Relaxed structures from a DFT study of S on N's site at the coherent twin boundary on (111) in BN (F-43m)

They can include metastable forms and reference structures, such as a clean host or a free molecule. Learned potentials proposed many of the starting structures, and made any amorphous part.

A guest at one site (B192N191S, charge +1), relaxed in r2SCAN:
384
Lattice="7.6573 -4.4209 0 0 8.8419 0 0 0 33.382" pbc="T T T"
N 6.38 -2.21 1.532
N 0 0 1.531
N 2.552 -0.001 1.532
N 5.104 0 1.531
N 7.656 0 1.532
N 1.276 2.21 1.532
N 3.829 2.21 1.532
N 6.381 2.211 1.532
N 2.552 4.42 1.531
N 5.105 4.421 1.532
N 1.276 6.63 1.532
N 3.828 6.63 1.532
B 5.105 -2.948 2.045
B 7.656 -2.947 2.043
B 3.828 -0.738 2.043
B 6.379 -0.736 2.044
B 2.552 1.473 2.043
B 5.105 1.474 2.043
B 1.275 3.684 2.043
B 3.829 3.684 2.043
B 6.382 3.685 2.044
B 0 5.894 2.045
B 2.552 5.893 2.044
B 1.276 8.104 2.043
N 5.105 -2.948 3.619
N 7.656 -2.947 3.615
N 3.828 -0.739 3.615
N 6.378 -0.736 3.616
N 2.552 1.473 3.614
N 5.106 1.474 3.615
N 1.275 3.685 3.615
N 3.83 3.685 3.615
N 6.383 3.685 3.616
N 0 5.894 3.619
N 2.552 5.891 3.616
N 1.276 8.103 3.615
B 6.381 -3.684 4.129
B 5.104 -1.474 4.129
B 7.652 -1.471 4.123
B 1.274 0.735 4.122
B 3.83 0.735 4.122
B 6.38 0.737 4.129
B 2.552 2.949 4.122
B 5.109 2.95 4.123
B 1.276 5.157 4.129
B 3.829 5.157 4.129
B 0.001 7.368 4.129
B 2.552 7.363 4.123
N 6.382 -3.683 5.706
N 5.103 -1.474 5.706
N 7.649 -1.469 5.693
N 1.273 0.735 5.693
N 3.831 0.735 5.693
N 6.38 0.738 5.706
N 2.552 2.95 5.693
N 5.112 2.952 5.693
N 1.275 5.156 5.706
N 3.829 5.156 5.706
N 0.002 7.368 5.706
N 2.552 7.359 5.693
B 6.377 -2.209 6.216
B 0 0 6.216
B 2.552 -0.018 6.185
B 5.105 0 6.216
B 7.654 0.002 6.216
B 1.261 2.219 6.185
B 3.843 2.219 6.185
B 6.384 2.212 6.216
B 2.552 4.421 6.216
B 5.108 4.423 6.216
B 1.276 6.627 6.216
B 3.829 6.627 6.216
N 6.378 -2.208 7.794
N 0.002 0.001 7.8
N 2.552 -0.02 7.751
N 5.103 0.001 7.8
N 7.653 0.001 7.794
N 1.259 2.22 7.751
N 3.846 2.22 7.751
N 6.384 2.213 7.794
N 2.552 4.418 7.8
N 5.108 4.422 7.794
N 1.277 6.627 7.794
N 3.828 6.627 7.794
B 2.552 1.473 8.099
B 5.105 -2.948 8.317
B 7.644 -2.945 8.308
B 3.832 -0.75 8.308
B 6.378 -0.736 8.321
B 5.118 1.476 8.308
B 1.267 3.694 8.308
B 3.838 3.694 8.308
B 6.384 3.685 8.321
B 0 5.894 8.317
B 2.552 5.891 8.321
B 1.272 8.092 8.308
N 5.105 -2.948 9.907
N 7.614 -2.937 9.91
N 3.84 -0.779 9.91
N 6.372 -0.732 9.908
S 2.552 1.473 9.902
N 5.147 1.484 9.91
N 1.245 3.715 9.91
N 3.859 3.715 9.91
N 6.39 3.689 9.908
N 0 5.894 9.907
N 2.552 5.884 9.908
N 1.264 8.063 9.91
B 6.35 -2.203 10.439
B 5.111 -0.004 10.444
B 7.635 0.023 10.439
B 6.412 2.218 10.439
B 2.552 4.429 10.444
B 5.127 4.444 10.439
B 7.65 4.417 10.444
B 1.267 6.6 10.439
B 3.837 6.6 10.439
B 2.552 -0.207 10.509
B 1.097 2.313 10.509
B 4.007 2.313 10.509
N 6.372 -2.206 12.003
N 0.001 0 12
N 2.552 -0.033 12.031
N 5.103 0 12
N 7.649 0.005 12.003
N 1.248 2.226 12.031
N 3.857 2.226 12.031
N 6.389 2.215 12.003
N 2.552 4.419 12
N 5.113 4.426 12.003
N 1.276 6.621 12.003
N 3.829 6.621 12.003
B 6.381 -3.679 12.534
B 5.1 -1.477 12.534
B 1.263 0.729 12.541
B 3.841 0.729 12.541
B 6.381 0.742 12.534
B 2.552 2.961 12.541
B 1.271 5.155 12.534
B 3.833 5.155 12.534
B 0.004 7.365 12.534
B 7.634 -1.461 12.555
B 5.128 2.96 12.555
B 2.552 7.341 12.555
N 6.383 -3.682 14.086
N 5.102 -1.473 14.086
N 7.649 -1.469 14.095
N 1.275 0.736 14.086
N 3.829 0.736 14.086
N 6.379 0.739 14.086
N 2.552 2.948 14.086
N 5.113 2.952 14.095
N 1.275 5.155 14.086
N 3.829 5.155 14.086
N 0.002 7.368 14.086
N 2.552 7.358 14.095
B 5.105 -2.948 14.615
B 7.654 -2.946 14.618
B 3.829 -0.74 14.618
B 6.376 -0.734 14.62
B 2.552 1.473 14.614
B 5.107 1.475 14.618
B 1.273 3.686 14.618
B 3.831 3.686 14.618
B 6.386 3.687 14.62
B 0 5.894 14.615
B 2.552 5.888 14.62
B 1.276 8.102 14.618
N 5.105 -2.948 16.166
N 1.276 -0.737 16.167
N 3.828 -0.737 16.167
N 6.378 -0.736 16.168
N 0 1.474 16.167
N 2.552 1.473 16.164
N 5.105 1.474 16.167
N 1.276 3.684 16.167
N 3.829 3.684 16.167
N 6.383 3.685 16.168
N 0 5.894 16.166
N 2.552 5.891 16.168
B 6.38 -2.21 16.694
B 0 0 16.696
B 2.552 0 16.694
B 5.104 0 16.696
B 7.656 0 16.694
B 1.276 2.21 16.694
B 3.828 2.21 16.694
B 6.381 2.211 16.694
B 2.552 4.42 16.696
B 5.105 4.421 16.694
B 1.276 6.63 16.694
B 3.828 6.63 16.694
N 3.828 -2.211 18.246
N 6.381 -2.211 18.246
N 0 0 18.247
N 2.552 0 18.246
N 5.104 0 18.247
N 1.276 2.21 18.246
N 3.828 2.21 18.246
N 6.381 2.21 18.246
N 0 4.421 18.246
N 2.552 4.42 18.247
N 5.105 4.421 18.246
N 1.276 6.631 18.246
B 6.381 -3.684 18.772
B 2.552 -1.474 18.772
B 5.104 -1.474 18.772
B 1.276 0.737 18.772
B 3.828 0.737 18.772
B 6.381 0.737 18.772
B 0 2.947 18.772
B 2.552 2.947 18.772
B 5.105 2.947 18.772
B 1.276 5.157 18.772
B 3.828 5.157 18.772
B 0 7.368 18.772
N 6.381 -3.684 20.326
N 2.552 -1.474 20.325
N 5.105 -1.474 20.326
N 1.276 0.737 20.326
N 3.828 0.737 20.326
N 6.381 0.737 20.326
N 0 2.947 20.325
N 2.552 2.947 20.326
N 5.105 2.947 20.325
N 1.276 5.157 20.326
N 3.828 5.157 20.326
N 0 7.368 20.326
B 5.105 -2.948 20.85
B 1.276 -0.737 20.85
B 3.828 -0.737 20.85
B 6.381 -0.737 20.85
B 0 1.473 20.85
B 2.552 1.473 20.85
B 5.104 1.473 20.85
B 1.276 3.684 20.85
B 3.828 3.684 20.85
B 6.381 3.684 20.85
B 0 5.894 20.85
B 2.552 5.894 20.85
N 5.105 -2.948 22.406
N 1.276 -0.737 22.406
N 3.828 -0.737 22.406
N 6.381 -0.737 22.406
N 0 1.473 22.406
N 2.552 1.473 22.406
N 5.105 1.473 22.406
N 1.276 3.684 22.406
N 3.828 3.684 22.406
N 6.381 3.684 22.406
N 0 5.894 22.406
N 2.552 5.894 22.406
B 3.828 -2.211 22.928
B 6.381 -2.211 22.928
B 0 0 22.928
B 2.552 0 22.928
B 5.105 0 22.928
B 1.276 2.21 22.928
B 3.828 2.21 22.928
B 6.381 2.21 22.928
B 0 4.421 22.928
B 2.552 4.421 22.928
B 5.105 4.421 22.928
B 1.276 6.631 22.928
N 3.828 -2.211 24.485
N 6.381 -2.211 24.485
N 0 0 24.485
N 2.552 0 24.485
N 5.105 0 24.485
N 1.276 2.21 24.485
N 3.828 2.21 24.485
N 6.381 2.21 24.485
N 0 4.421 24.485
N 2.552 4.421 24.485
N 5.105 4.421 24.485
N 1.276 6.631 24.485
B 6.381 -3.684 25.011
B 2.552 -1.474 25.011
B 5.105 -1.474 25.011
B 1.276 0.737 25.011
B 3.828 0.737 25.011
B 6.381 0.737 25.011
B 0 2.947 25.011
B 2.552 2.947 25.011
B 5.105 2.947 25.011
B 1.276 5.157 25.011
B 3.828 5.157 25.011
B 0 7.368 25.011
N 6.381 -3.684 26.583
N 2.552 -1.474 26.583
N 5.105 -1.474 26.583
N 1.276 0.737 26.583
N 3.828 0.737 26.583
N 6.381 0.737 26.583
N 0 2.947 26.583
N 2.552 2.947 26.583
N 5.105 2.947 26.583
N 1.276 5.157 26.583
N 3.828 5.157 26.583
N 0 7.368 26.583
B 3.828 -2.211 27.105
B 6.381 -2.211 27.105
B 0 0 27.105
B 2.552 0 27.105
B 5.105 0 27.105
B 1.276 2.21 27.105
B 3.828 2.21 27.105
B 6.381 2.21 27.105
B 0 4.421 27.105
B 2.552 4.421 27.105
B 5.105 4.421 27.105
B 1.276 6.631 27.105
N 3.828 -2.211 28.666
N 6.381 -2.211 28.666
N 0 0 28.666
N 2.552 0 28.666
N 5.105 0 28.666
N 1.276 2.21 28.666
N 3.828 2.21 28.666
N 6.381 2.21 28.666
N 0 4.421 28.666
N 2.552 4.421 28.666
N 5.105 4.421 28.666
N 1.276 6.631 28.666
B 5.105 -2.948 29.184
B 1.276 -0.737 29.184
B 3.828 -0.737 29.184
B 6.381 -0.737 29.184
B 0 1.473 29.184
B 2.552 1.473 29.184
B 5.105 1.473 29.184
B 1.276 3.684 29.184
B 3.828 3.684 29.184
B 6.381 3.684 29.184
B 0 5.894 29.184
B 2.552 5.894 29.184
N 5.105 -2.948 30.748
N 1.276 -0.737 30.748
N 3.828 -0.737 30.748
N 6.381 -0.737 30.748
N 0 1.473 30.748
N 2.552 1.473 30.748
N 5.105 1.473 30.748
N 1.276 3.684 30.748
N 3.828 3.684 30.748
N 6.381 3.684 30.748
N 0 5.894 30.748
N 2.552 5.894 30.748
B 6.381 -3.684 31.264
B 2.552 -1.474 31.264
B 5.104 -1.474 31.264
B 1.276 0.737 31.264
B 3.828 0.737 31.264
B 6.381 0.737 31.264
B 0 2.947 31.264
B 2.552 2.947 31.264
B 5.105 2.947 31.264
B 1.276 5.157 31.264
B 3.828 5.157 31.264
B 0 7.368 31.264
N 6.381 -3.684 32.831
N 2.552 -1.474 32.831
N 5.104 -1.474 32.831
N 1.276 0.737 32.831
N 3.828 0.737 32.831
N 6.381 0.737 32.831
N -0.001 2.947 32.831
N 2.552 2.947 32.831
N 5.105 2.947 32.831
N 1.276 5.157 32.831
N 3.828 5.157 32.831
N 0 7.368 32.831
B 3.828 -2.211 33.345
B 6.38 -2.211 33.345
B 0 0 33.344
B 2.552 0 33.344
B 5.104 0 33.344
B 1.276 2.21 33.344
B 3.828 2.21 33.344
B 6.381 2.21 33.345
B -0.001 4.421 33.345
B 2.552 4.42 33.344
B 5.105 4.421 33.345
B 1.276 6.631 33.345

A guest at one site (B192N191S, charge +1), relaxed in r2SCAN:
384
Lattice="7.6573 -4.4209 0 0 8.8419 0 0 0 33.382" pbc="T T T"
N 3.827 -2.209 1.531
N 6.38 -2.21 1.531
N 0 0 1.531
N 2.554 0.001 1.531
N 5.105 0 1.534
N 1.278 2.211 1.531
N 3.831 2.212 1.531
N 6.381 2.209 1.531
N 0 4.418 1.531
N 2.553 4.421 1.534
N 5.104 4.421 1.531
N 1.277 6.63 1.531
B 5.101 -2.945 2.039
B 1.278 -0.738 2.039
B 3.829 -0.736 2.045
B 6.381 -0.737 2.045
B 0 1.476 2.039
B 2.557 1.476 2.039
B 5.106 1.473 2.045
B 1.277 3.684 2.045
B 3.829 3.685 2.045
B 6.379 3.683 2.039
B 0 5.89 2.039
B 2.552 5.894 2.045
N 5.098 -2.943 3.61
N 1.279 -0.739 3.611
N 3.829 -0.736 3.622
N 6.381 -0.737 3.622
N 0 1.477 3.611
N 2.56 1.478 3.61
N 5.106 1.473 3.622
N 1.277 3.683 3.622
N 3.829 3.685 3.622
N 6.378 3.682 3.611
N 0 5.886 3.61
N 2.552 5.894 3.622
B 6.366 -3.675 4.103
B 2.555 -1.475 4.131
B 5.103 -1.472 4.133
B 1.292 0.745 4.103
B 3.831 0.737 4.133
B 6.38 0.734 4.133
B 0 2.95 4.131
B 2.554 2.949 4.133
B 5.103 2.946 4.131
B 1.277 5.155 4.133
B 3.826 5.158 4.133
B 0 7.351 4.103
N 6.363 -3.674 5.671
N 2.556 -1.476 5.713
N 5.105 -1.473 5.713
N 1.294 0.747 5.671
N 3.83 0.736 5.713
N 6.38 0.736 5.713
N 2.553 2.948 5.713
N 5.101 2.945 5.713
N 0 2.951 5.713
N 1.277 5.157 5.713
N 3.828 5.157 5.713
N 0 7.347 5.671
B 0 0 6.011
B 3.834 -2.214 6.235
B 6.38 -2.194 6.222
B 2.567 -0.007 6.222
B 5.105 0 6.231
B 1.278 2.227 6.222
B 3.823 2.207 6.235
B 6.368 2.201 6.222
B 0 4.427 6.235
B 2.553 4.421 6.231
B 5.09 4.414 6.222
B 1.29 6.622 6.222
N 3.837 -2.215 7.809
N 6.366 -2.17 7.811
S 0 0 7.8
N 2.596 -0.008 7.811
N 5.105 0 7.806
N 3.821 2.206 7.809
N 6.353 2.177 7.811
N 1.291 2.251 7.811
N 0 4.43 7.809
N 2.553 4.421 7.806
N 5.062 4.413 7.811
N 1.304 6.598 7.811
B 5.097 -2.943 8.35
B 3.86 -0.742 8.341
B 6.37 -0.707 8.341
B 5.085 1.449 8.341
B 2.561 1.478 8.35
B 1.287 3.714 8.341
B 3.798 3.679 8.341
B 0 5.885 8.35
B 2.573 5.87 8.341
B 1.454 -0.839 8.409
B 0 1.678 8.409
B 6.204 3.582 8.409
N 5.107 -2.948 9.919
N 1.306 -0.754 9.944
N 3.837 -0.739 9.918
N 6.379 -0.729 9.918
N 0 1.507 9.944
N 2.551 1.472 9.919
N 5.099 1.467 9.918
N 1.279 3.692 9.918
N 3.821 3.682 9.918
N 6.352 3.667 9.944
N 0 5.897 9.919
N 2.559 5.888 9.918
B 3.831 -2.211 10.451
B 6.371 -2.196 10.465
B 0 0 10.456
B 2.57 0.002 10.465
B 5.105 0 10.454
B 1.287 2.225 10.465
B 3.827 2.21 10.451
B 6.374 2.194 10.465
B 0 4.423 10.451
B 2.553 4.421 10.454
B 5.088 4.422 10.465
B 1.284 6.615 10.465
N 3.829 -2.21 12.003
N 6.378 -2.207 12.008
N 0 0 11.997
N 2.558 0.002 12.008
N 5.105 0 12.005
N 1.28 2.214 12.008
N 3.829 2.211 12.003
N 6.38 2.205 12.008
N 0 4.421 12.003
N 2.553 4.421 12.005
N 5.1 4.423 12.008
N 1.278 6.626 12.008
B 6.378 -3.682 12.532
B 2.555 -1.475 12.535
B 5.103 -1.472 12.536
B 1.28 0.739 12.532
B 3.832 0.738 12.536
B 6.381 0.734 12.536
B 0 2.95 12.535
B 2.555 2.949 12.536
B 5.103 2.946 12.535
B 1.277 5.155 12.536
B 3.826 5.159 12.536
B 0 7.364 12.532
N 6.382 -3.684 14.081
N 2.553 -1.474 14.084
N 5.104 -1.473 14.085
N 1.276 0.737 14.081
N 3.83 0.738 14.085
N 6.382 0.736 14.085
N 0 2.948 14.084
N 2.554 2.948 14.085
N 5.105 2.947 14.084
N 1.276 5.157 14.085
N 3.828 5.159 14.085
N 0 7.368 14.081
B 5.105 -2.947 14.611
B 1.277 -0.737 14.61
B 3.829 -0.736 14.612
B 6.381 -0.737 14.612
B 0 1.474 14.61
B 2.554 1.474 14.611
B 5.106 1.474 14.612
B 1.277 3.684 14.612
B 3.829 3.685 14.612
B 6.381 3.684 14.61
B 0 5.894 14.611
B 2.553 5.895 14.612
N 5.105 -2.947 16.162
N 1.276 -0.737 16.161
N 3.829 -0.737 16.163
N 6.381 -0.737 16.163
N 0 1.474 16.161
N 2.553 1.474 16.162
N 5.105 1.474 16.163
N 1.277 3.684 16.163
N 3.829 3.684 16.163
N 6.382 3.684 16.161
N 0 5.895 16.162
N 2.553 5.895 16.163
B 3.829 -2.21 16.688
B 6.382 -2.21 16.688
B 0 0 16.687
B 2.553 0 16.688
B 5.105 0 16.689
B 1.277 2.21 16.688
B 3.829 2.211 16.688
B 6.382 2.211 16.688
B 0 4.421 16.688
B 2.553 4.421 16.689
B 5.105 4.421 16.688
B 1.277 6.632 16.688
N 3.829 -2.21 18.242
N 6.382 -2.211 18.241
N 0 0 18.241
N 2.553 0 18.241
N 5.105 0 18.242
N 1.277 2.21 18.241
N 3.829 2.21 18.242
N 6.382 2.211 18.241
N 0 4.421 18.242
N 2.553 4.421 18.242
N 5.105 4.421 18.241
N 1.277 6.632 18.241
B 6.382 -3.684 18.765
B 2.553 -1.474 18.766
B 5.105 -1.474 18.766
B 1.277 0.737 18.765
B 3.829 0.737 18.766
B 6.382 0.737 18.766
B 0 2.947 18.766
B 2.553 2.947 18.766
B 5.105 2.947 18.766
B 1.277 5.158 18.766
B 3.829 5.158 18.766
B 0 7.368 18.765
N 6.382 -3.684 20.321
N 2.553 -1.474 20.321
N 5.105 -1.474 20.321
N 1.277 0.737 20.321
N 3.829 0.737 20.321
N 6.382 0.737 20.321
N 0 2.947 20.321
N 2.553 2.947 20.321
N 5.105 2.947 20.321
N 1.277 5.158 20.321
N 3.829 5.158 20.321
N 0 7.368 20.321
B 5.105 -2.947 20.843
B 1.277 -0.737 20.843
B 3.829 -0.737 20.843
B 6.382 -0.737 20.843
B 0 1.474 20.843
B 2.553 1.474 20.843
B 5.105 1.474 20.843
B 1.277 3.684 20.843
B 3.829 3.684 20.843
B 6.382 3.684 20.843
B 0 5.895 20.843
B 2.553 5.895 20.843
N 5.105 -2.947 22.401
N 1.277 -0.737 22.401
N 3.829 -0.737 22.401
N 6.381 -0.737 22.401
N 0 1.474 22.401
N 2.553 1.474 22.401
N 5.105 1.474 22.401
N 1.277 3.684 22.401
N 3.829 3.684 22.401
N 6.381 3.684 22.401
N 0 5.895 22.401
N 2.553 5.895 22.401
B 3.829 -2.21 22.922
B 6.381 -2.21 22.922
B 0 0 22.922
B 2.553 0 22.922
B 5.105 0 22.922
B 1.277 2.21 22.922
B 3.829 2.21 22.922
B 6.381 2.21 22.922
B 0 4.421 22.922
B 2.553 4.421 22.922
B 5.105 4.421 22.922
B 1.277 6.631 22.922
N 3.829 -2.211 24.481
N 6.381 -2.211 24.481
N 0 0 24.481
N 2.553 0 24.481
N 5.105 0 24.481
N 1.277 2.21 24.481
N 3.829 2.21 24.481
N 6.381 2.21 24.481
N 0 4.421 24.481
N 2.553 4.421 24.481
N 5.105 4.421 24.481
N 1.277 6.631 24.481
B 6.381 -3.684 25.005
B 2.553 -1.474 25.005
B 5.105 -1.474 25.005
B 1.277 0.737 25.005
B 3.829 0.737 25.005
B 6.381 0.737 25.005
B 0 2.947 25.005
B 2.553 2.947 25.005
B 5.105 2.947 25.005
B 1.277 5.158 25.005
B 3.829 5.158 25.005
B 0 7.368 25.005
N 6.381 -3.684 26.58
N 2.553 -1.474 26.58
N 5.105 -1.474 26.58
N 1.277 0.737 26.58
N 3.829 0.737 26.58
N 6.381 0.737 26.58
N 0 2.947 26.58
N 2.553 2.947 26.58
N 5.105 2.947 26.58
N 1.277 5.158 26.58
N 3.829 5.158 26.58
N 0 7.368 26.58
B 3.829 -2.211 27.1
B 6.381 -2.211 27.1
B 0 0 27.1
B 2.553 0 27.1
B 5.105 0 27.1
B 1.277 2.21 27.1
B 3.829 2.21 27.1
B 6.381 2.21 27.1
B 0 4.421 27.1
B 2.553 4.421 27.1
B 5.105 4.421 27.1
B 1.277 6.631 27.1
N 3.829 -2.211 28.663
N 6.381 -2.211 28.663
N 0 0 28.663
N 2.553 0 28.663
N 5.105 0 28.663
N 1.277 2.21 28.663
N 3.829 2.21 28.663
N 6.381 2.21 28.663
N 0 4.421 28.663
N 2.553 4.421 28.663
N 5.105 4.421 28.663
N 1.276 6.631 28.663
B 5.105 -2.947 29.179
B 1.276 -0.737 29.179
B 3.829 -0.737 29.179
B 6.381 -0.737 29.179
B 0 1.474 29.179
B 2.553 1.474 29.179
B 5.105 1.474 29.179
B 1.277 3.684 29.179
B 3.829 3.684 29.179
B 6.381 3.684 29.179
B 0 5.894 29.179
B 2.553 5.894 29.179
N 5.105 -2.947 30.746
N 1.276 -0.737 30.746
N 3.829 -0.737 30.746
N 6.381 -0.737 30.746
N 0 1.473 30.746
N 2.553 1.474 30.746
N 5.105 1.474 30.746
N 1.277 3.684 30.746
N 3.829 3.684 30.746
N 6.381 3.684 30.746
N 0 5.894 30.746
N 2.553 5.894 30.746
B 6.381 -3.684 31.26
B 2.553 -1.474 31.26
B 5.105 -1.474 31.26
B 1.277 0.737 31.26
B 3.829 0.737 31.26
B 6.381 0.736 31.26
B 0 2.947 31.26
B 2.553 2.947 31.26
B 5.105 2.947 31.26
B 1.277 5.157 31.26
B 3.829 5.158 31.26
B 0 7.368 31.26
N 6.381 -3.684 32.83
N 2.552 -1.474 32.829
N 5.105 -1.473 32.83
N 1.277 0.737 32.83
N 3.829 0.737 32.83
N 6.381 0.736 32.83
N 0 2.947 32.829
N 2.553 2.948 32.83
N 5.105 2.947 32.829
N 1.276 5.157 32.83
N 3.828 5.158 32.83
N 0 7.368 32.83
B 3.828 -2.21 33.341
B 6.381 -2.21 33.341
B 0 0 33.341
B 2.553 0 33.341
B 5.105 0 33.343
B 1.277 2.211 33.341
B 3.83 2.211 33.341
B 6.381 2.21 33.341
B 0 4.419 33.341
B 2.553 4.421 33.343
B 5.104 4.421 33.341
B 1.277 6.631 33.341
